Relaxed point defects in Na3SbS4 (P-421c)

Each is one defect in a periodic cell, named by the atoms that it adds and removes. Nearby atoms may have rearranged, and its site needn't be the most stable one. Unless it was free, the lattice is the bulk crystal's, which may come from another functional.

One S vacancy (Na24S31Sb8), relaxed in r2SCAN+rVV10:
63
Lattice="7.0662 7.0662 -7.2733 14.1325 0 -14.5466 -14.1325 -14.1325 0" pbc="T T T"
Sb 17.664 3.555 -21.757
S 16.187 2.311 -20.433
Sb 7.134 -6.985 -18.287
Na 10.725 -3.3 -18.076
Na 3.56 -10.526 -18.022
Na 10.605 0.064 -17.667
Na 3.47 -7.097 -17.583
S 8.336 -5.424 -17.013
S 15.312 1.442 -16.723
S 4.772 -5.07 -15.927
S 11.74 2.107 -15.932
S 2.31 -9.146 -15.776
S 9.382 -1.983 -15.782
Na 14.035 3.556 -15.157
Na 7.086 -3.547 -15.04
Na 0.168 -7.193 -14.564
Sb 3.553 -3.603 -14.564
Na 3.584 -7.176 -14.009
Na 10.63 0.031 -13.999
S 9.044 2.306 -13.255
S 2.075 -4.822 -13.219
S 5.065 -2.39 -13.246
S 12.028 4.75 -13.225
S -1.321 -12.847 -12.462
S 1.518 -8.417 -12.164
S 5.615 -5.853 -12.207
S 8.538 -1.199 -12.229
Na 7.104 -3.541 -11.4
Na -0.207 -10.553 -11.286
Sb 0.012 -7.103 -10.906
Na 3.552 -3.442 -10.934
Sb 7.019 0.004 -10.92
Na 10.421 3.587 -10.932
Na -3.513 -6.969 -10.396
Na 3.535 0.054 -10.357
S 1.225 -5.568 -9.622
S 5.794 -1.487 -9.593
S 8.238 1.526 -9.623
S -1.249 -8.531 -9.542
S -4.755 -9.16 -8.584
S -2.374 -5.013 -8.592
S 2.226 -1.979 -8.589
S 4.717 2.07 -8.579
Na -0.129 -3.535 -7.866
Na 7.064 3.421 -7.799
Na 0.064 -6.983 -7.293
Sb 3.451 -3.502 -7.296
Na 7.049 6.797 -7.304
Na -0.012 -0.111 -7.246
Sb -3.696 -3.702 -7.044
Na -3.358 -7.16 -6.922
Na 3.567 0.025 -6.745
S -1.986 -2.338 -6.013
S 5.054 4.756 -5.894
S -8.467 -12.959 -5.045
S -5.435 -8.181 -5.025
S -1.554 -5.859 -4.986
S 1.553 -1.2 -4.882
Na -0.059 -3.52 -4.269
Na -7.018 -10.59 -4.197
Sb -0.003 -0.028 -3.581
S -8.244 -8.46 -2.41
S -1.25 -1.545 -2.299
